Relaxed structures: Fm-3m SrF2(111) on I41/amd YPO4(100)

6 cells of SrF2(111) on 2 of YPO4(100), with [1-21] along [010]; the film is strained by −1.7% and −3.0% in the plane and +2.2% along its normal. The learned potential PET-MAD placed the film on the substrate, for up to three pairs of terminations. DFT then relaxed up to 6 Å on each side of the interface, with the rest of the substrate held and the rest of the film rigid, and the same atoms of each slab alone.

The interface (72 F, 96 O, 24 P, 36 Sr and 24 Y atoms), relaxed in r2SCAN+rVV10:
252
Lattice="0 6.8611 0 -12.0437 0 0 0 0 53.76" pbc="T T F"
O -6.538 0 7.075
O -0.516 0 7.075
O -7.014 3.429 7.075
O -0.992 3.429 7.075
P -7.546 0 8.197
P -1.524 0 8.197
O -8.552 1.186 8.186
O -2.53 1.186 8.186
O -11.021 2.244 8.185
O -4.999 2.244 8.185
P -12.027 3.431 8.196
P -6.005 3.431 8.196
O -11.023 4.618 8.182
O -5.001 4.618 8.182
O -8.551 5.674 8.183
O -2.529 5.674 8.183
Y -10.633 0 8.317
Y -4.612 0 8.317
Y -8.941 3.431 8.319
Y -2.919 3.431 8.319
O -6.895 3.432 9.485
O -0.873 3.432 9.485
O -6.655 6.86 9.485
O -0.633 6.86 9.485
O -9.563 3.433 10.502
O -3.541 3.433 10.502
O -10.011 6.859 10.502
O -3.989 6.859 10.502
P -9.042 0 11.703
Y -6.04 0.001 11.699
P -3.02 0 11.703
Y -0.018 0.001 11.699
O -8.088 1.206 11.704
O -2.066 1.206 11.704
O -11.485 2.226 11.704
O -5.463 2.226 11.704
P -10.53 3.431 11.704
Y -7.51 3.432 11.698
P -4.508 3.431 11.704
Y -1.488 3.432 11.698
O -11.486 4.636 11.707
O -5.464 4.636 11.707
O -8.086 5.656 11.706
O -2.064 5.656 11.706
O -9.989 0 12.913
O -3.967 0 12.913
O -9.582 3.431 12.913
O -3.56 3.431 12.913
O -6.571 0 13.937
O -0.549 0 13.937
O -6.978 3.431 13.937
O -0.956 3.431 13.937
Y -10.538 0 15.14
P -7.527 0 15.14
Y -4.516 0 15.14
P -1.505 0 15.14
O -8.484 1.204 15.14
O -2.462 1.204 15.14
O -11.087 2.227 15.14
O -5.065 2.227 15.14
Y -9.033 3.431 15.14
P -6.022 3.431 15.14
Y -3.011 3.431 15.14
P 0 3.431 15.14
O -11.087 4.634 15.14
O -5.065 4.634 15.14
O -8.484 5.658 15.14
O -2.462 5.658 15.14
O -6.571 0 16.344
O -0.549 0 16.344
O -6.978 3.431 16.344
O -0.956 3.431 16.344
O -9.989 0 17.367
O -3.967 0 17.367
O -9.582 3.431 17.367
O -3.56 3.431 17.367
P -9.033 0 18.571
Y -6.022 0 18.571
P -3.011 0 18.571
Y 0 0 18.571
O -8.076 1.204 18.571
O -2.054 1.204 18.571
O -11.495 2.227 18.571
O -5.473 2.227 18.571
P -10.538 3.431 18.571
Y -7.527 3.431 18.571
P -4.516 3.431 18.571
Y -1.505 3.431 18.571
O -11.495 4.634 18.571
O -5.473 4.634 18.571
O -8.076 5.658 18.571
O -2.054 5.658 18.571
O -9.989 0 19.774
O -3.967 0 19.774
O -9.582 3.431 19.774
O -3.56 3.431 19.774
O -6.571 0 20.798
O -0.549 0 20.798
O -6.978 3.431 20.798
O -0.956 3.431 20.798
Y -4.508 0.004 22.005
P -1.499 0.003 22.011
O -8.489 1.2 22.013
O -2.459 1.209 22.008
O -11.081 2.224 22.005
O -5.064 2.229 22.01
P -12.039 3.428 21.996
Y -9.034 3.427 22.017
P -6.027 3.433 22.009
Y -3.019 3.435 21.997
O -11.079 4.632 22.007
O -5.066 4.639 22.006
O -8.487 5.654 22.008
O -2.462 5.66 22.013
Y -10.534 6.857 22.018
P -7.527 6.859 22.002
O -0.54 0.004 23.217
O -6.987 3.434 23.214
O -0.962 3.428 23.192
O -6.564 6.858 23.201
O -3.598 3.46 24.244
O -3.924 0.038 24.251
O -9.59 3.405 24.277
O -9.975 6.822 24.282
Y -5.965 0.012 25.397
O -8.071 1.205 25.443
O -5.496 2.235 25.439
Y -1.552 3.436 25.366
O -11.503 4.635 25.432
P -2.99 0.013 25.483
O -2.007 1.208 25.503
O -11.529 2.215 25.471
P -10.558 3.417 25.486
Y -7.567 3.418 25.46
P -4.544 3.447 25.466
O -5.519 4.643 25.471
O -8.037 5.649 25.508
O -2.038 5.66 25.451
Y -12.01 6.846 25.472
P -9.012 6.848 25.49
O -9.912 0.008 26.735
O -9.663 3.43 26.732
O -3.636 3.426 26.697
O -3.908 6.857 26.703
F -6.519 0.246 27.45
F -1.018 3.634 27.416
F -6.964 3.228 27.613
F -0.576 6.628 27.628
Sr -8.719 1.73 28.747
Sr -4.755 1.948 28.73
Sr -2.669 5.11 28.692
Sr -10.736 5.397 28.815
Sr -0.965 1.867 29.005
Sr -6.975 5.335 28.988
F -4.915 4.393 29.41
F -2.908 0.471 29.451
F -10.921 1.005 29.516
F -8.925 3.932 29.552
F -2.856 2.999 29.72
F -8.848 6.46 29.706
F -6.629 0.954 29.781
F -0.536 4.272 29.753
F -8.786 1.93 31.308
F -4.781 1.913 31.303
F -10.807 5.362 31.32
F -2.75 5.36 31.263
F -0.764 1.846 31.375
F -6.761 5.286 31.351
Sr -4.721 4.182 32.135
Sr -10.753 0.766 32.161
Sr -6.797 0.776 32.2
Sr -2.803 0.768 32.164
Sr -8.814 4.203 32.173
Sr -0.775 4.2 32.193
F -10.795 3.059 33.05
F -6.781 3.059 33.05
F -2.766 3.059 33.05
F -8.788 6.49 33.05
F -4.774 6.49 33.05
F -0.759 6.49 33.05
F -10.795 0.756 34.702
F -6.781 0.756 34.702
F -2.766 0.756 34.702
F -8.788 4.187 34.702
F -4.773 4.187 34.702
F -0.759 4.187 34.702
Sr -10.795 3.051 35.58
Sr -6.781 3.051 35.58
Sr -2.766 3.051 35.58
Sr -8.788 6.482 35.58
Sr -4.773 6.482 35.58
Sr -0.759 6.482 35.58
F -8.788 1.916 36.457
F -4.774 1.916 36.457
F -0.759 1.916 36.457
F -10.795 5.346 36.457
F -6.781 5.346 36.457
F -2.766 5.346 36.457
F -10.795 3.043 38.109
F -6.781 3.043 38.109
F -2.766 3.043 38.109
F -8.788 6.474 38.109
F -4.773 6.474 38.109
F -0.759 6.474 38.109
Sr -8.788 1.908 38.987
Sr -4.773 1.908 38.987
Sr -0.759 1.908 38.987
Sr -10.795 5.338 38.987
Sr -6.781 5.338 38.987
Sr -2.766 5.338 38.987
F -10.795 0.772 39.864
F -6.781 0.772 39.864
F -2.766 0.772 39.864
F -8.788 4.203 39.864
F -4.774 4.203 39.864
F -0.759 4.203 39.864
F -8.788 1.9 41.517
F -4.773 1.9 41.517
F -0.759 1.9 41.517
F -10.795 5.33 41.517
F -6.781 5.33 41.517
F -2.766 5.33 41.517
Sr -10.8 0.765 42.397
Sr -6.785 0.765 42.397
Sr -2.77 0.765 42.397
Sr -8.792 4.195 42.397
Sr -4.778 4.195 42.397
Sr -0.763 4.195 42.397
F -10.793 3.061 43.279
F -6.779 3.061 43.279
F -2.764 3.061 43.279
F -8.786 6.492 43.279
F -4.772 6.492 43.279
F -0.757 6.492 43.279
F -10.794 0.753 44.901
F -6.779 0.753 44.901
F -2.765 0.753 44.901
F -8.787 4.183 44.901
F -4.772 4.183 44.901
F -0.758 4.183 44.901
Sr -10.796 3.046 45.788
Sr -6.781 3.046 45.788
Sr -2.767 3.046 45.788
Sr -8.788 6.476 45.788
Sr -4.774 6.476 45.788
Sr -0.759 6.476 45.788
F -8.786 1.911 46.66
F -4.771 1.911 46.66
F -0.756 1.911 46.66
F -10.793 5.341 46.66
F -6.778 5.341 46.66
F -2.764 5.341 46.66

The strained slab of Fm-3m SrF2(111) alone (72 F and 36 Sr atoms), relaxed in r2SCAN+rVV10:
108
Lattice="0 6.8611 0 -12.0437 0 0 0 0 32" pbc="T T F"
F -10.792 3.051 6.622
F -6.777 3.051 6.622
F -2.763 3.051 6.622
F -8.784 6.481 6.622
F -4.77 6.481 6.622
F -0.755 6.481 6.622
Sr -8.786 1.912 7.495
Sr -4.771 1.912 7.495
Sr -0.756 1.912 7.495
Sr -10.793 5.343 7.495
Sr -6.778 5.343 7.495
Sr -2.764 5.343 7.495
F -10.792 0.776 8.383
F -6.778 0.776 8.383
F -2.763 0.776 8.383
F -8.785 4.207 8.383
F -4.77 4.207 8.383
F -0.756 4.207 8.383
F -8.786 1.903 10.004
F -4.771 1.903 10.004
F -0.757 1.903 10.004
F -10.793 5.333 10.004
F -6.779 5.333 10.004
F -2.764 5.333 10.004
Sr -10.794 0.768 10.886
Sr -6.78 0.768 10.886
Sr -2.765 0.768 10.886
Sr -8.787 4.198 10.886
Sr -4.772 4.198 10.886
Sr -0.758 4.198 10.886
F -10.794 3.064 11.768
F -6.779 3.064 11.768
F -2.765 3.064 11.768
F -8.787 6.495 11.768
F -4.772 6.495 11.768
F -0.758 6.495 11.768
F -10.794 0.761 13.421
F -6.779 0.761 13.421
F -2.765 0.761 13.421
F -8.787 4.191 13.421
F -4.772 4.191 13.421
F -0.757 4.191 13.421
Sr -10.794 3.056 14.298
Sr -6.779 3.056 14.298
Sr -2.765 3.056 14.298
Sr -8.787 6.487 14.298
Sr -4.772 6.487 14.298
Sr -0.757 6.487 14.298
F -8.787 1.921 15.175
F -4.772 1.921 15.175
F -0.758 1.921 15.175
F -10.794 5.351 15.175
F -6.779 5.351 15.175
F -2.765 5.351 15.175
F -10.794 3.048 16.828
F -6.779 3.048 16.828
F -2.765 3.048 16.828
F -8.787 6.479 16.828
F -4.772 6.479 16.828
F -0.757 6.479 16.828
Sr -8.787 1.913 17.705
Sr -4.772 1.913 17.705
Sr -0.757 1.913 17.705
Sr -10.794 5.343 17.705
Sr -6.779 5.343 17.705
Sr -2.765 5.343 17.705
F -10.794 0.777 18.582
F -6.779 0.777 18.582
F -2.765 0.777 18.582
F -8.787 4.208 18.582
F -4.772 4.208 18.582
F -0.758 4.208 18.582
F -8.787 1.905 20.235
F -4.772 1.905 20.235
F -0.757 1.905 20.235
F -10.794 5.335 20.235
F -6.779 5.335 20.235
F -2.765 5.335 20.235
Sr -10.798 0.77 21.115
Sr -6.784 0.77 21.115
Sr -2.769 0.77 21.115
Sr -8.791 4.2 21.115
Sr -4.777 4.2 21.115
Sr -0.762 4.2 21.115
F -10.792 3.066 21.997
F -6.778 3.066 21.997
F -2.763 3.066 21.997
F -8.785 6.497 21.997
F -4.77 6.497 21.997
F -0.756 6.497 21.997
F -10.793 0.758 23.619
F -6.778 0.758 23.619
F -2.764 0.758 23.619
F -8.786 4.188 23.619
F -4.771 4.188 23.619
F -0.756 4.188 23.619
Sr -10.794 3.05 24.507
Sr -6.78 3.05 24.507
Sr -2.765 3.05 24.507
Sr -8.787 6.481 24.507
Sr -4.772 6.481 24.507
Sr -0.758 6.481 24.507
F -8.784 1.915 25.378
F -4.77 1.915 25.378
F -0.755 1.915 25.378
F -10.792 5.346 25.378
F -6.777 5.346 25.378
F -2.762 5.346 25.378
